Relaxed structures: Cmcm CaPtO3(110) on Ia-3 Gd2O3(110)

2 cells of CaPtO3(110) on 1 of Gd2O3(110), with [1-1-2] along [1-1-1]; the film is strained by +3.7% and +3.0% in the plane and −1.3% along its normal. The learned potential PET-MAD placed the film on the substrate, for up to three pairs of terminations. DFT then relaxed up to 6 Å on each side of the interface, with the rest of the substrate held and the rest of the film rigid, and the same atoms of each slab alone.

The interface (32 Ca, 40 Gd, 156 O and 32 Pt atoms), relaxed in r2SCAN+rVV10:
260
Lattice="9.281 0 0 -3.0936 8.7502 0 0 0 56" pbc="T T F"
O 0.876 4.303 7.525
O 3.855 2.333 7.591
Gd 4.344 0.209 7.724
O 6.716 5.975 7.756
O 2.48 7.079 7.804
Gd 1.564 2.264 7.899
Gd 4.66 6.597 7.914
O 2.286 0.023 8.125
O -0.645 2.017 8.096
Gd -1.237 4.229 8.061
Gd 1.751 5.41 9.218
O 5.312 7.934 9.432
O 5.322 0.85 9.507
O 4.087 5.288 9.495
Gd -1.749 7.345 9.508
Gd 4.469 3.035 9.6
O 6.683 3.417 9.73
O -0.466 5.474 9.743
Gd 7.563 1.28 9.831
O 2.132 3.162 9.799
O -0.739 8.64 11.143
O 2.097 6.539 11.223
Gd 4.433 6.73 11.268
O -0.471 2.337 11.401
Gd 4.632 0 11.494
Gd -1.538 4.38 11.482
O 6.663 6.421 11.542
Gd 1.75 2.035 11.708
O 4.095 2.215 11.717
O 6.93 0.077 11.8
Gd -1.353 7.519 13.082
O 6.676 3.268 13.153
O -0.489 5.319 13.248
O 4.104 5.64 13.166
Gd 7.928 1.368 13.32
Gd 1.741 5.743 13.32
O 2.084 3.5 13.391
O 0.856 0.821 13.486
O 0.856 7.937 13.473
Gd 4.447 3.418 13.557
O 3.95 8.743 14.895
Gd 7.54 4.512 14.976
O -2.355 6.801 14.989
O 3.833 1.873 15.12
Gd 1.547 2.188 15.214
Gd 4.641 6.563 15.214
O -0.739 2.502 15.308
O 2.355 6.324 15.439
O 5.331 4.383 15.533
Gd 1.741 8.613 15.452
Gd 7.928 0.957 16.871
O 2.238 3.554 16.942
O 1.01 0.875 17.037
O -0.856 5.189 16.955
Gd 4.447 3.007 17.108
Gd -1.741 7.382 17.108
O 0.489 7.807 17.18
O 5.699 1.107 17.275
Gd 1.353 5.606 17.346
O 5.177 7.485 17.262
O 5.448 4.3 18.684
O 8.271 2.14 18.778
Gd 1.353 2.325 18.765
O 2.605 6.7 18.909
Gd 4.641 0 19.003
Gd -1.547 4.375 19.003
O 3.582 2.05 19.097
Gd 4.835 6.426 19.24
O -2.083 6.61 19.228
O 0.739 4.45 19.322
O 5.738 0.911 20.634
Gd 4.895 3.098 20.648
O 1.006 1.316 20.8
O 0.589 7.646 20.82
Gd 1.746 5.701 20.928
Gd 7.894 1.38 20.996
O 7.121 3.608 21.026
O 3.958 5.185 21.064
O 5.229 7.843 21.08
Gd -1.663 7.855 21.059
O 3.696 2.407 22.369
Gd 4.614 0.155 22.527
O 0.788 4.444 22.643
O -2.094 6.387 22.624
Gd 4.787 6.37 22.774
Gd 1.553 2.212 22.857
O 6.198 1.755 23.048
O 2.536 6.887 23.048
O -0.589 1.935 23.115
Gd 7.694 4.07 23.106
O 2.403 0.102 23.212
O 5.63 4.636 23.852
Gd 4.635 2.832 24.337
Gd 1.503 5.412 24.531
Gd -1.629 7.417 24.515
Gd 7.462 0.797 24.596
O 5.426 7.308 24.936
O 2.415 2.87 24.986
O -1.135 5.299 25.066
O 4.906 0.778 25.185
O 0.268 0.814 25.818
O 6.938 2.59 25.836
O 0.639 7.088 25.784
O 3.321 5.27 25.855
Ca 5.834 5.119 26.118
Ca 2.823 0.756 26.235
O 0.726 4.259 26.511
O 3.766 8.562 26.662
Pt 5.689 1.433 26.947
O 4.607 3.181 26.911
Pt 2.624 3.678 26.868
Pt -0.483 5.832 26.899
Pt 5.694 8.036 26.89
O -1.602 7.555 26.977
Ca -0.487 2.533 27.36
Ca 2.521 6.882 27.46
O 1.906 2.049 27.946
O 4.379 0.248 27.992
O 7.513 4.609 27.952
O 4.972 6.403 27.961
O 8.981 0.046 28.744
O 2.791 4.449 28.74
O 6.396 1.903 28.791
O 0.206 6.27 28.761
Ca 5.276 4.115 29.052
Ca -0.931 8.479 29.089
O 0.073 3.333 29.514
O 3.15 7.701 29.559
Pt 5.126 0.66 29.834
Pt 2.053 2.851 29.808
Pt -1.055 5.028 29.813
Pt 5.137 7.212 29.818
O 4.038 2.388 30.018
O -2.158 6.745 30.025
Ca 8.134 1.617 30.468
Ca 1.937 5.971 30.492
O 1.325 1.241 30.868
O 6.947 3.819 30.875
O 4.414 5.608 30.876
O 0.748 8.193 30.882
O 5.838 1.051 31.675
O 2.214 3.634 31.681
O -0.349 5.426 31.675
O 5.308 8.009 31.681
Ca 4.683 3.308 32.03
Ca -1.504 7.684 32.03
O -0.524 2.506 32.523
O 2.569 6.881 32.523
Pt 7.654 4.226 32.749
Pt 1.467 8.601 32.749
Pt 1.468 2.039 32.75
Pt 4.562 6.414 32.75
O 3.461 1.571 32.98
O 6.555 5.946 32.98
Ca 7.527 0.772 33.471
Ca 1.339 5.147 33.471
O 0.72 0.442 33.82
O 6.376 3.026 33.822
O 3.813 4.817 33.82
O 0.189 7.401 33.822
O 5.266 0.243 34.63
O 1.643 2.826 34.635
O -0.921 4.618 34.63
O 4.736 7.201 34.635
Ca 4.112 2.5 34.984
Ca -2.076 6.875 34.984
O 8.185 1.697 35.478
O 1.998 6.073 35.478
Pt 0.896 1.23 35.704
Pt 7.082 3.418 35.703
Pt 3.99 5.606 35.704
Pt 0.895 7.793 35.703
O 2.89 0.763 35.934
O 5.983 5.138 35.934
Ca 0.768 4.339 36.425
Ca 3.861 8.714 36.425
O 5.805 2.217 36.776
O 3.242 4.009 36.774
O -0.382 6.592 36.776
O -2.946 8.384 36.774
O 1.071 2.018 37.589
O 7.788 3.81 37.584
O 4.165 6.393 37.589
O 1.601 8.185 37.584
Ca 3.54 1.692 37.938
Ca 6.634 6.067 37.938
O 7.614 0.889 38.432
O 1.426 5.264 38.432
Pt 0.325 0.422 38.658
Pt 6.511 2.61 38.657
Pt 3.419 4.797 38.658
Pt 0.323 6.985 38.657
O 5.412 4.33 38.888
O -0.775 8.705 38.888
Ca 0.196 3.531 39.379
Ca 3.29 7.906 39.379
O 5.233 1.409 39.73
O 2.67 3.201 39.728
O -0.954 5.784 39.73
O 5.764 7.576 39.728
O 0.499 1.209 40.543
O 7.217 3.002 40.538
O 3.593 5.585 40.543
O 1.03 7.377 40.538
Ca 2.968 0.884 40.892
Ca 6.062 5.259 40.892
O 7.042 0.081 41.386
O 0.855 4.456 41.386
Pt 5.939 1.801 41.611
Pt 2.847 3.989 41.613
Pt -0.248 6.176 41.611
Pt 5.941 8.364 41.613
O 4.84 3.521 41.842
O -1.347 7.896 41.842
Ca -0.375 2.722 42.333
Ca 2.718 7.097 42.333
O 4.662 0.601 42.684
O 2.099 2.392 42.682
O -1.526 4.976 42.684
O 5.192 6.767 42.682
O -0.072 0.401 43.497
O 6.645 2.193 43.492
O 3.022 4.776 43.497
O 0.458 6.568 43.492
Ca 5.423 4.346 43.926
Ca -0.765 8.721 43.926
O 0.283 3.642 44.317
O 3.377 8.017 44.317
Pt 5.363 0.972 44.572
Pt 2.263 3.167 44.57
Pt -0.825 5.347 44.572
Pt 5.357 7.542 44.57
O 4.232 2.659 44.932
O -1.955 7.034 44.932
Ca 8.281 1.817 45.201
Ca 2.094 6.192 45.201
O 1.484 1.591 45.526
O 7.229 4.09 45.529
O 4.577 5.966 45.526
O 1.042 8.465 45.529
O 5.948 1.238 46.504
O 2.332 3.797 46.507
O -0.239 5.613 46.504
O 5.426 8.172 46.507
O -0.44 2.598 47.23
O 2.653 6.973 47.23
Ca 4.619 3.189 47.307
Ca -1.569 7.564 47.307
Pt 1.508 2 47.464
Pt 7.626 4.235 47.464
Pt 4.602 6.375 47.464
Pt 1.439 8.611 47.464
O 3.365 1.419 47.894
O 6.458 5.794 47.894
Ca 7.677 0.951 48.182
Ca 1.49 5.326 48.182
O 0.734 0.681 48.579
O 6.645 3.061 48.58
O 3.828 5.056 48.579
O 0.457 7.436 48.58

The strained slab of Cmcm CaPtO3(110) alone (32 Ca, 96 O and 32 Pt atoms), relaxed in r2SCAN+rVV10:
160
Lattice="9.281 0 0 -3.0936 8.7502 0 0 0 35.84" pbc="T T F"
O 0.512 0.96 6.575
O 6.972 2.954 6.573
O 3.606 5.335 6.575
O 0.785 7.329 6.573
Ca 2.861 0.712 6.959
Ca 5.955 5.087 6.959
O 7.158 0.225 7.239
O 0.971 4.6 7.239
Pt 5.984 1.791 7.668
Pt 2.838 4.014 7.669
Pt -0.204 6.166 7.667
Pt 5.932 8.39 7.669
Ca -0.273 2.842 7.832
Ca 2.821 7.217 7.832
O 4.783 3.428 7.91
O -1.404 7.804 7.91
O 4.573 0.41 8.604
O 2.005 2.225 8.606
O -1.615 4.785 8.604
O 5.099 6.6 8.606
O 9.037 0.068 9.596
O 6.387 1.939 9.595
O 2.85 4.443 9.596
O 0.199 6.314 9.595
Ca 5.344 4.223 9.92
Ca -0.844 8.598 9.92
O 0.111 3.381 10.183
O 3.204 7.756 10.183
Pt 5.16 0.689 10.539
Pt 2.08 2.871 10.542
Pt -1.027 5.064 10.539
Pt 5.173 7.246 10.542
O 4.058 2.397 10.79
O -2.13 6.772 10.79
Ca 8.198 1.695 11.184
Ca 2.011 6.07 11.184
O 1.326 1.258 11.608
O 6.976 3.825 11.607
O 4.42 5.634 11.608
O 0.789 8.2 11.607
O 5.842 1.048 12.42
O 2.219 3.631 12.426
O -0.345 5.423 12.42
O 5.312 8.006 12.426
Ca 4.688 3.305 12.775
Ca -1.5 7.68 12.775
O -0.52 2.502 13.268
O 2.574 6.877 13.268
Pt 1.472 2.035 13.495
Pt 7.658 4.223 13.494
Pt 4.566 6.41 13.495
Pt 1.471 8.598 13.494
O 3.466 1.568 13.725
O 6.56 5.943 13.725
Ca 7.531 0.769 14.216
Ca 1.344 5.144 14.216
O 0.724 0.439 14.565
O 6.381 3.022 14.567
O 3.818 4.814 14.565
O 0.194 7.397 14.567
O 5.271 0.24 15.375
O 1.647 2.823 15.38
O -0.917 4.615 15.375
O 4.741 7.198 15.38
Ca 4.116 2.497 15.729
Ca -2.071 6.872 15.729
O 8.19 1.694 16.223
O 2.002 6.069 16.223
Pt 0.901 1.227 16.449
Pt 7.087 3.414 16.448
Pt 3.994 5.602 16.449
Pt 0.9 7.789 16.448
O 2.894 0.759 16.679
O 5.988 5.134 16.679
Ca 0.772 4.335 17.17
Ca 3.866 8.71 17.17
O 5.809 2.214 17.521
O 3.246 4.005 17.519
O -0.378 6.589 17.521
O -2.941 8.38 17.519
O 1.075 2.014 18.334
O 7.793 3.806 18.329
O 4.169 6.389 18.334
O 1.606 8.181 18.329
Ca 3.545 1.688 18.683
Ca 6.638 6.063 18.683
O 7.618 0.886 19.177
O 1.431 5.261 19.177
Pt 0.329 0.419 19.403
Pt 6.515 2.606 19.402
Pt 3.423 4.794 19.403
Pt 0.328 6.981 19.402
O 5.416 4.326 19.633
O -0.771 8.701 19.633
Ca 0.201 3.527 20.124
Ca 3.294 7.902 20.124
O 5.238 1.405 20.475
O 2.675 3.197 20.473
O -0.95 5.78 20.475
O 5.768 7.572 20.473
O 0.504 1.206 21.288
O 7.221 2.998 21.283
O 3.598 5.581 21.288
O 1.034 7.373 21.283
Ca 2.973 0.88 21.637
Ca 6.067 5.255 21.637
O 7.046 0.077 22.131
O 0.859 4.452 22.131
Pt 5.944 1.798 22.356
Pt 2.851 3.985 22.358
Pt -0.244 6.173 22.356
Pt 5.945 8.361 22.358
O 4.845 3.518 22.587
O -1.342 7.893 22.587
Ca -0.371 2.719 23.078
Ca 2.723 7.094 23.078
O 4.666 0.597 23.429
O 2.103 2.389 23.427
O -1.521 4.972 23.429
O 5.197 6.764 23.427
O -0.068 0.398 24.242
O 6.65 2.19 24.237
O 3.026 4.773 24.242
O 0.463 6.565 24.237
Ca 5.427 4.342 24.671
Ca -0.76 8.717 24.671
O 0.288 3.639 25.061
O 3.381 8.014 25.061
Pt 5.367 0.968 25.317
Pt 2.267 3.163 25.315
Pt -0.82 5.343 25.317
Pt 5.361 7.538 25.315
O 4.237 2.655 25.677
O -1.951 7.03 25.677
Ca 8.286 1.813 25.945
Ca 2.099 6.188 25.945
O 1.488 1.588 26.271
O 7.234 4.087 26.273
O 4.582 5.963 26.271
O 1.046 8.462 26.273
O 5.953 1.234 27.249
O -0.235 5.61 27.249
O 2.337 3.793 27.251
O 5.43 8.168 27.251
O -0.436 2.595 27.975
O 2.658 6.97 27.975
Ca 4.623 3.186 28.052
Ca -1.564 7.561 28.052
Pt 1.513 1.997 28.209
Pt 7.631 4.232 28.209
Pt 4.607 6.372 28.209
Pt 1.443 8.607 28.209
O 3.369 1.415 28.639
O 6.463 5.79 28.639
Ca 7.682 0.947 28.927
Ca 1.494 5.322 28.927
O 0.738 0.677 29.324
O 6.649 3.058 29.325
O 3.832 5.053 29.324
O 0.462 7.433 29.325

The interface (32 Ca, 40 Gd, 156 O and 32 Pt atoms), relaxed in r2SCAN+rVV10:
260
Lattice="9.281 0 0 -3.0936 8.7502 0 0 0 56" pbc="T T F"
O 5.227 0.868 7.487
O 5.501 8.121 7.526
Gd 1.771 5.185 7.559
O 3.972 5.198 7.605
O -0.416 5.6 7.717
Gd 4.447 2.975 7.753
O 2.098 3.131 7.831
Gd -1.784 7.336 7.757
Gd 7.387 1.198 7.909
O 6.569 3.303 7.893
Gd 4.451 6.703 9.106
O -0.764 8.646 9.085
O 2.084 6.516 9.227
Gd -1.507 4.33 9.343
O -0.491 2.303 9.379
Gd 1.518 8.736 9.407
O 6.686 6.398 9.514
Gd 1.705 2.024 9.687
O 6.862 0.111 9.752
O 4.056 2.179 9.754
O 4.108 5.671 11.127
Gd -1.333 7.495 11.109
O 6.68 3.291 11.15
O -0.475 5.331 11.239
Gd 7.919 1.392 11.315
Gd 1.743 5.739 11.324
O 2.074 3.516 11.387
O 0.865 0.794 11.487
Gd 4.456 3.443 11.546
O 0.834 7.917 11.472
O 3.95 8.743 12.836
Gd 7.54 4.512 12.918
O -2.355 6.801 12.93
O 3.833 1.873 13.061
Gd 1.547 2.188 13.155
O -0.739 2.502 13.25
Gd 4.641 6.563 13.155
O 2.355 6.324 13.38
Gd 1.741 8.613 13.393
O 5.331 4.383 13.475
Gd 7.928 0.957 14.812
O 2.238 3.554 14.884
O -0.856 5.189 14.896
O 1.01 0.875 14.978
Gd 4.447 3.007 15.05
Gd -1.741 7.382 15.05
O 0.489 7.807 15.121
O 5.699 1.107 15.216
O 5.177 7.485 15.203
Gd 1.353 5.606 15.287
O 5.448 4.3 16.625
O 8.271 2.14 16.719
Gd 1.353 2.325 16.707
O 2.605 6.7 16.85
Gd 4.641 0 16.944
Gd -1.547 4.375 16.944
O 3.582 2.05 17.039
Gd 4.835 6.426 17.182
O -2.083 6.61 17.169
O 0.739 4.45 17.263
Gd 4.835 3.144 18.601
O 1.01 1.265 18.685
O 0.489 7.643 18.672
O 5.699 0.943 18.767
Gd 7.928 1.368 18.839
Gd 1.741 5.743 18.839
O 5.177 7.875 18.91
O 7.043 3.562 18.992
O 3.95 5.196 19.005
Gd -1.741 7.794 19.076
O 0.808 4.394 20.409
Gd 4.476 0.138 20.612
O 3.941 2.422 20.605
Gd 1.595 2.228 20.687
O 6.97 6.299 20.687
Gd 4.687 6.507 20.697
O 2.39 6.867 20.805
O 2.196 0.06 20.887
O -0.691 1.969 20.989
Gd -1.358 4.292 20.995
Gd 1.787 5.359 22.356
O 5.206 7.801 22.427
O 4.288 5.109 22.489
O 5.632 0.829 22.58
Gd 4.531 2.897 22.745
O 2.148 3.182 22.722
Gd -1.644 7.762 22.665
O -0.473 5.725 22.83
Gd 7.771 1.22 22.927
O 6.873 3.426 22.898
O 3.113 0.406 23.311
O 0.366 0.61 23.948
O 2.423 6.501 24.073
Gd 4.619 6.633 24.14
Gd 1.932 1.922 24.501
Gd -1.552 4.745 24.482
Gd 1.73 8.563 24.605
O 6.782 6.837 25.047
O 4.123 8.711 25.139
O 3.852 2.846 25.204
O -0.048 3.215 25.209
O 5.853 4.567 25.887
O 2.922 0.236 26.001
Ca 0.097 0.135 26.163
Ca 3.237 4.85 26.334
O 2.17 7.117 26.453
O 5.458 1.226 26.619
O -0.786 5.459 26.615
Pt 3.574 1.827 27.006
O 1.506 2.149 27.012
Pt 0.351 3.81 26.984
Pt 6.581 6.094 26.953
O 4.614 6.617 27.042
Pt 3.51 8.372 27.076
Ca 6.48 2.999 27.561
Ca 0.263 7.288 27.556
O 7.95 0.934 28.022
O 1.584 5.055 28.026
O -2.016 7.757 28.041
O 4.216 3.497 28.088
O 3.38 1.015 28.861
O -0.221 3.556 28.9
O 6.436 5.37 28.86
O 2.888 7.987 28.948
Ca 0.891 1.289 29.131
Ca 4.008 5.759 29.201
O 6.086 2.16 29.659
O -0.112 6.475 29.68
Pt 7.238 0.474 29.932
Pt 4.095 2.632 29.932
Pt 1.02 4.775 29.942
Pt -2.094 6.979 29.919
O 2.11 3.058 30.122
O 5.224 7.485 30.134
Ca 7.303 3.87 30.606
Ca 1.125 8.224 30.579
O 8.513 1.688 30.999
O 4.819 4.247 30.988
O 2.301 6.014 30.982
O -1.366 8.593 30.971
O 6.529 0.016 31.793
O 3.984 1.835 31.788
O 0.341 4.391 31.793
O 7.078 6.211 31.788
Ca 1.471 2.172 32.143
Ca 4.565 6.547 32.143
O 6.68 2.974 32.636
O 0.492 7.349 32.636
Pt 7.784 1.251 32.863
Pt 4.69 3.44 32.861
Pt 1.597 5.626 32.863
Pt -1.497 7.815 32.861
O 2.702 3.903 33.092
O 5.796 8.278 33.092
Ca 4.811 0.336 33.583
Ca -1.377 4.711 33.583
O 2.303 0.67 33.934
O -0.241 2.489 33.932
O 5.396 5.045 33.934
O 2.853 6.864 33.932
O 7.1 0.824 34.747
O 4.556 2.644 34.742
O 0.913 5.199 34.747
O -1.631 7.019 34.742
Ca 2.043 2.98 35.097
Ca 5.137 7.355 35.097
O 7.251 3.782 35.59
O 1.064 8.157 35.59
Pt 8.356 2.059 35.817
Pt 5.262 4.248 35.815
Pt 2.168 6.435 35.817
Pt -0.926 8.623 35.815
O 0.18 0.336 36.046
O 3.274 4.711 36.046
Ca 5.382 1.145 36.537
Ca -0.805 5.52 36.537
O 2.874 1.478 36.888
O 0.331 3.297 36.886
O 5.968 5.853 36.888
O 3.424 7.672 36.886
O 7.672 1.632 37.701
O 5.128 3.452 37.696
O 1.484 6.008 37.701
O -1.06 7.827 37.696
Ca 2.615 3.788 38.051
Ca 5.708 8.163 38.051
O 4.729 0.215 38.544
O -1.458 4.59 38.544
Pt 2.74 0.682 38.77
Pt -0.354 2.868 38.771
Pt 5.833 5.057 38.77
Pt 2.74 7.243 38.771
O 0.752 1.144 39.001
O 3.845 5.519 39.001
Ca 5.954 1.953 39.491
Ca -0.234 6.328 39.491
O 3.446 2.286 39.843
O 0.902 4.105 39.84
O 6.539 6.661 39.843
O 3.996 8.48 39.84
O 8.243 2.441 40.656
O 5.699 4.26 40.65
O 2.056 6.816 40.656
O -0.488 8.635 40.65
Ca 0.092 0.222 41.005
Ca 3.186 4.597 41.005
O 5.301 1.024 41.498
O -0.887 5.399 41.498
Pt 3.311 1.49 41.724
Pt 0.218 3.676 41.725
Pt 6.405 5.865 41.724
Pt 3.312 8.051 41.725
O 1.323 1.953 41.955
O 4.417 6.328 41.955
Ca 6.525 2.761 42.445
Ca 0.338 7.136 42.445
O 7.661 0.539 42.795
O 4.017 3.095 42.797
O 1.474 4.914 42.795
O -2.17 7.47 42.797
O 3.177 0.693 43.604
O -0.466 3.249 43.61
O 6.271 5.069 43.604
O 2.627 7.624 43.61
Ca 0.74 1.129 44.038
Ca 3.833 5.504 44.038
O 5.878 1.834 44.429
O -0.31 6.209 44.429
Pt 6.986 0.126 44.683
Pt 3.901 2.31 44.684
Pt 0.798 4.501 44.683
Pt -2.286 6.685 44.684
O 1.934 2.813 45.045
O 5.027 7.189 45.045
Ca 7.171 3.652 45.313
Ca 0.984 8.027 45.313
O 8.212 1.386 45.638
O 4.677 3.886 45.641
O 2.024 5.761 45.638
O -1.51 8.261 45.641
O 3.845 1.669 46.616
O 0.227 4.225 46.619
O 6.939 6.044 46.616
O 3.321 8.601 46.619
O 6.62 2.864 47.342
O 0.433 7.239 47.342
Ca 1.563 2.272 47.419
Ca 4.656 6.647 47.419
Pt 7.834 1.226 47.576
Pt 4.672 3.463 47.577
Pt 1.647 5.601 47.576
Pt -1.515 7.838 47.577
O 2.814 4.045 48.007
O 5.907 8.42 48.007
Ca 4.692 0.135 48.294
Ca -1.495 4.51 48.294
O 2.358 0.405 48.693
O -0.461 2.396 48.691
O 5.452 4.78 48.693
O 2.632 6.771 48.691

The interface (32 Ca, 40 Gd, 156 O and 32 Pt atoms), relaxed in r2SCAN+rVV10:
260
Lattice="9.281 0 0 -3.0936 8.7502 0 0 0 56" pbc="T T F"
O 5.227 0.868 7.278
Gd 1.771 5.185 7.349
O 5.501 8.121 7.317
O 3.972 5.198 7.396
Gd 4.447 2.975 7.544
O -0.416 5.6 7.508
Gd -1.784 7.336 7.548
O 2.098 3.131 7.621
Gd 7.387 1.198 7.7
O 6.569 3.303 7.683
Gd 4.451 6.703 8.896
O -0.764 8.646 8.876
O 2.084 6.516 9.018
Gd -1.507 4.33 9.133
O -0.491 2.303 9.169
Gd 1.518 8.736 9.197
O 6.686 6.398 9.304
O 6.862 0.111 9.543
Gd 1.705 2.024 9.477
O 4.056 2.179 9.544
O 6.68 3.291 10.941
O 4.108 5.671 10.918
Gd -1.333 7.495 10.9
O -0.475 5.331 11.029
Gd 7.919 1.392 11.106
Gd 1.743 5.739 11.115
O 2.074 3.516 11.177
O 0.865 0.794 11.278
Gd 4.456 3.443 11.337
O 0.834 7.917 11.262
O 3.95 8.743 12.626
Gd 7.54 4.512 12.708
O -2.355 6.801 12.721
O 3.833 1.873 12.851
Gd 1.547 2.188 12.946
Gd 4.641 6.563 12.946
O -0.739 2.502 13.04
O 2.355 6.324 13.171
Gd 1.741 8.613 13.183
O 5.331 4.383 13.265
Gd 7.928 0.957 14.603
O 2.238 3.554 14.674
O -0.856 5.189 14.687
O 1.01 0.875 14.768
Gd 4.447 3.007 14.84
Gd -1.741 7.382 14.84
O 0.489 7.807 14.912
O 5.699 1.107 15.006
O 5.177 7.485 14.993
Gd 1.353 5.606 15.078
O 5.448 4.3 16.415
O 8.271 2.14 16.51
Gd 1.353 2.325 16.497
O 2.605 6.7 16.64
Gd 4.641 0 16.735
Gd -1.547 4.375 16.735
O 3.582 2.05 16.829
Gd 4.835 6.426 16.972
O -2.083 6.61 16.96
O 0.739 4.45 17.054
Gd 4.835 3.144 18.392
O 1.01 1.265 18.476
O 0.489 7.643 18.463
O 5.699 0.943 18.557
Gd 7.928 1.368 18.629
Gd 1.741 5.743 18.629
O 5.177 7.875 18.701
O 7.043 3.562 18.782
O 3.95 5.196 18.795
Gd -1.741 7.794 18.867
Gd 4.414 0.179 20.26
O 3.794 2.51 20.324
O 0.898 4.413 20.312
O 6.933 6.265 20.502
Gd 1.587 2.122 20.648
Gd 4.647 6.537 20.563
O -0.873 8.645 20.638
Gd -1.324 4.256 20.706
O 2.36 6.945 20.697
O 8.581 1.928 20.751
O 5.24 0.987 22.152
O 6.677 3.402 22.298
Gd 1.7 5.377 22.297
O 4.032 5.285 22.371
Gd -1.631 7.518 22.398
O 5.467 7.881 22.447
Gd 4.367 3.051 22.534
Gd 7.388 1.157 22.578
O 2.012 3.276 22.678
O -0.559 5.543 22.771
O 2.581 0.731 22.852
Gd 1.197 8.653 24.082
O 3.37 8.717 24.1
Gd 7.472 4.202 24.181
Gd 4.357 6.719 24.21
Gd 1.41 1.841 24.324
O 8.308 2.079 24.586
O 2.001 6.404 24.581
O 5.513 3.318 24.782
O -0.727 7.758 24.912
O 6.338 5.915 25.249
O 3.358 1.609 25.484
O 0.908 3.642 25.613
Ca 6.363 1.286 25.914
Ca 0.113 5.871 25.89
O 3.828 5.029 26.13
O 4.209 7.778 26.175
O 0.781 0.717 26.305
Pt 5.701 4.419 26.514
Pt 2.698 0.074 26.632
Pt -0.346 2.407 26.607
O 7.772 4.085 26.616
Pt 2.721 6.643 26.679
O 1.615 8.393 26.662
Ca 2.723 3.326 27.143
Ca 6.082 7.543 27.188
O 7.661 1.205 27.703
O 5.075 2.86 27.678
O 1.38 5.404 27.712
O -0.973 7.19 27.715
O 5.929 5.304 28.375
O 2.909 0.926 28.481
O 0.308 2.767 28.466
O 3.35 7.036 28.524
Ca 5.355 0.604 28.781
Ca -0.846 4.964 28.767
O 3.25 4.165 29.254
O -2.902 8.566 29.268
Pt 8.348 1.531 29.539
Pt 5.241 3.702 29.52
Pt 2.109 5.849 29.559
Pt -0.917 8.065 29.558
O 7.233 3.246 29.733
O 1.055 7.595 29.758
Ca 2.044 2.453 30.212
Ca 5.128 6.845 30.2
O 7.061 0.309 30.584
O 4.533 2.099 30.592
O 0.831 4.641 30.621
O -1.665 6.46 30.594
O 2.317 0.109 31.406
O -0.246 1.901 31.401
O 5.411 4.484 31.406
O 2.848 6.276 31.401
Ca -1.401 4.158 31.756
Ca 1.693 8.533 31.756
O 2.673 3.355 32.249
O 5.766 7.73 32.249
Pt 7.757 0.7 32.474
Pt 4.665 2.888 32.476
Pt 1.57 5.075 32.474
Pt -1.522 7.263 32.476
O 6.658 2.421 32.706
O 0.471 6.796 32.706
Ca 1.443 1.621 33.196
Ca 4.536 5.997 33.196
O 3.917 1.291 33.545
O 0.292 3.875 33.548
O 7.01 5.667 33.545
O 3.386 8.25 33.548
O 8.463 1.093 34.355
O 4.84 3.675 34.361
O 2.276 5.468 34.355
O -1.348 8.05 34.361
Ca 7.309 3.35 34.71
Ca 1.121 7.725 34.71
O 2.101 2.547 35.203
O 5.195 6.922 35.203
Pt 4.093 2.08 35.43
Pt 0.998 4.267 35.428
Pt -2.094 6.455 35.43
Pt 4.092 8.642 35.428
O 6.087 1.612 35.66
O -0.1 5.987 35.66
Ca 0.871 0.813 36.15
Ca 3.965 5.188 36.15
O 3.345 0.483 36.5
O -0.279 3.067 36.502
O 6.439 4.858 36.5
O 2.814 7.442 36.502
O 7.892 0.284 37.309
O 4.268 2.867 37.315
O 1.704 4.659 37.309
O -1.919 7.242 37.315
Ca 6.737 2.541 37.664
Ca 0.55 6.916 37.664
O 1.53 1.739 38.157
O 4.623 6.114 38.157
Pt 3.522 1.272 38.384
Pt 0.427 3.459 38.383
Pt 6.616 5.647 38.384
Pt 3.52 7.834 38.383
O 5.515 0.804 38.614
O -0.672 5.179 38.614
Ca 0.3 0.005 39.105
Ca 3.393 4.38 39.105
O 8.43 2.258 39.456
O 5.867 4.05 39.454
O 2.243 6.633 39.456
O -0.32 8.425 39.454
O 3.696 2.059 40.269
O 1.133 3.851 40.263
O 6.79 6.434 40.269
O 4.226 8.226 40.263
Ca 6.165 1.733 40.618
Ca -0.022 6.108 40.618
O 0.958 0.93 41.111
O 4.052 5.305 41.111
Pt 2.95 0.463 41.338
Pt -0.145 2.651 41.337
Pt 6.044 4.838 41.338
Pt 2.949 7.026 41.337
O -1.244 4.371 41.568
O 1.85 8.746 41.568
Ca 2.822 3.572 42.059
Ca 5.915 7.947 42.059
O 7.859 1.45 42.41
O 5.296 3.242 42.408
O 1.671 5.825 42.41
O -0.892 7.617 42.408
O 3.125 1.251 43.223
O 0.561 3.043 43.217
O 6.218 5.626 43.223
O 3.655 7.418 43.217
Ca 5.525 0.913 43.626
Ca -0.662 5.288 43.626
O 0.384 0.108 44.072
O 3.478 4.483 44.072
Pt 8.569 1.838 44.282
Pt 5.457 4.002 44.272
Pt 2.381 6.213 44.282
Pt -0.73 8.377 44.272
O 7.441 3.524 44.546
O 1.254 7.899 44.546
Ca 2.266 2.717 45.035
Ca 5.36 7.092 45.035
O 7.329 0.597 45.282
O 1.142 4.972 45.282
O 4.694 2.408 45.359
O -1.493 6.783 45.359
O 2.512 0.424 46.119
O 5.605 4.8 46.119
O -0.133 2.232 46.202
O 2.96 6.607 46.202
Ca -1.383 4.26 46.719
Ca 1.71 8.635 46.719
O 2.691 3.663 47.121
O 5.785 8.039 47.121
Pt 7.641 1.005 47.201
Pt 4.697 3.421 47.246
Pt 1.454 5.38 47.201
Pt -1.491 7.796 47.246
O 6.588 2.662 47.62
O 0.401 7.037 47.62
Ca 1.191 2.2 48.137
Ca 4.285 6.575 48.137
O 0.293 4.298 48.276
O 3.387 8.673 48.276
O 1.541 0.09 48.822
O 4.635 4.466 48.822
